Relaxed structures from a DFT study of the aqueous cleavage of the Si-N bond of Si(NH2)(OH)2-NHSiH3 (a cluster model of silicon nitride) by acid hydrolysis with H3O⁺; 3 further explicit waters

They can include metastable forms and fragments. Learned potentials proposed many of the starting structures.

The reactants' complex (17 H, 2 N, 6 O and 2 Si atoms, charge +1, singlet), relaxed in B3LYP-D4 in a continuum of water:
27
pbc="F F F"
N -1.505 -0.422 1.364
Si -0.932 0.9 0.215
O -0.812 0.157 -1.214
O 0.414 1.463 0.907
N -2.107 2.107 0.119
Si -3.399 2.334 -1.028
O 3.382 -0.737 -1.073
O 0.565 -2.319 1.294
O 0.896 -1.861 -1.464
O 2.413 -0.204 1.444
H -2.395 -0.843 1.069
H -1.647 -0.078 2.322
H -0.189 -0.612 -1.353
H 1.18 0.865 1.139
H -2.031 2.839 0.828
H -3.894 1.008 -1.466
H -4.482 3.092 -0.359
H -2.965 3.092 -2.23
H 3.594 0.045 -1.609
H 3.086 0.065 2.087
H 0.84 -2.428 -2.249
H 2.888 -0.362 0.592
H 1.285 -1.697 1.532
H -0.797 -1.203 1.418
H 0.643 -2.381 0.318
H 1.816 -1.504 -1.445
H 4.156 -1.317 -1.157

The products' complex (17 H, 2 N, 6 O and 2 Si atoms, charge +1, singlet), relaxed in B3LYP-D4 in a continuum of water:
27
pbc="F F F"
N -0.039 1.75 1.096
Si 1.267 0.323 1.518
O 2.334 -0.978 1.911
O 1.833 1.408 2.663
N -1.868 -1.232 -0.264
Si -0.969 -2.41 -1.328
O 1.775 0.508 -0.08
O -1.991 1.256 -1.485
O 0.565 1.445 -2.359
O -0.091 -0.63 1.828
H -0.608 1.982 1.915
H 0.432 2.614 0.815
H 3.28 -0.778 1.893
H 2.538 1.061 3.229
H -2.788 -1.577 0.039
H 0.308 -1.749 -1.647
H -0.793 -3.636 -0.529
H -1.816 -2.622 -2.516
H 2.458 -0.125 -0.346
H -1.313 -1.008 0.598
H 0.792 0.823 -3.066
H -1.105 1.347 -1.924
H -2.021 -0.306 -0.752
H -0.693 1.516 0.342
H -2.652 1.423 -2.174
H 0.138 -1.504 2.181
H 1.027 1.1 -1.556

An intermediate (17 H, 2 N, 6 O and 2 Si atoms, charge +1, singlet), relaxed in B3LYP-D4 in a continuum of water:
27
pbc="F F F"
N 0.107 0.698 2.826
Si 0.018 -0.126 1.075
O -1.09 -1.194 1.68
O 1.638 -0.458 1.223
N -0.48 1.353 0.31
Si -1.586 1.469 -1.038
O 1.996 2.068 -1.172
O 1.865 -0.44 -2.241
O -1.499 -3.149 -0.345
O -0.074 -0.954 -0.629
H 0.433 0.028 3.531
H 0.754 1.494 2.863
H -1.389 -1.932 1.116
H 2.064 -0.944 0.503
H -0.535 2.17 0.921
H -2.167 2.835 -0.986
H -2.688 0.479 -0.957
H -0.901 1.301 -2.341
H 2.018 0.498 -1.956
H -0.506 -1.847 -0.711
H -2.307 -3.245 -0.875
H 0.667 -0.824 -1.32
H 1.609 -0.39 -3.175
H -0.805 1.039 3.148
H 2.745 2.191 -0.57
H 1.221 1.917 -0.585
H -1.108 -4.037 -0.298

An intermediate (17 H, 2 N, 6 O and 2 Si atoms, charge +1, singlet), relaxed in B3LYP-D4 in a continuum of water:
27
pbc="F F F"
N 0.753 1.375 2.887
Si 0.706 0.507 1.142
O 0.039 -0.814 1.869
O 2.359 0.617 0.972
N 0.767 -0.39 -0.641
Si 1.687 0.457 -1.951
O -1.603 1.513 -1.726
O -1.338 -2.683 0.378
O -2.412 -1.108 -1.665
O -0.263 1.723 0.608
H -0.194 1.461 3.27
H 1.3 0.854 3.581
H -0.396 -1.513 1.329
H 2.882 1.078 1.642
H -0.184 -0.613 -0.959
H 3.075 -0.038 -1.895
H 1.611 1.911 -1.728
H 1.057 0.09 -3.238
H 1.203 -1.308 -0.487
H -0.745 1.659 -0.257
H -2.222 -1.576 -2.492
H -2.093 -1.708 -0.952
H -1.995 -3.144 0.924
H 1.138 2.325 2.854
H -1.982 0.6 -1.729
H -2.366 2.111 -1.738
H -0.785 -3.39 0.005

An intermediate (17 H, 2 N, 6 O and 2 Si atoms, charge +1, singlet), relaxed in B3LYP-D4 in a continuum of water:
27
pbc="F F F"
N -0.683 0.102 2.821
Si -0.621 -0.527 0.94
O 0.988 -0.837 1.247
O -1.754 -1.66 1.431
N -1.118 1.059 0.382
Si -2.212 1.294 -0.959
O 1.334 2.059 -0.876
O 1.316 -0.2 -2.123
O 2.978 -1.655 -0.723
O -0.59 -1.076 -0.763
H -0.05 0.888 2.999
H -1.621 0.399 3.11
H 1.541 -1.185 0.523
H -2.133 -2.218 0.738
H -1.245 1.77 1.103
H -2.826 2.634 -0.773
H -3.3 0.284 -1.004
H -1.514 1.285 -2.266
H 1.127 2.863 -1.378
H -0.651 -2.03 -0.919
H 3.861 -1.313 -0.507
H 2.071 -0.731 -1.719
H 0.465 -0.582 -1.615
H -0.402 -0.646 3.462
H 1.41 0.749 -1.753
H 0.513 1.846 -0.367
H 3.118 -2.572 -1.008
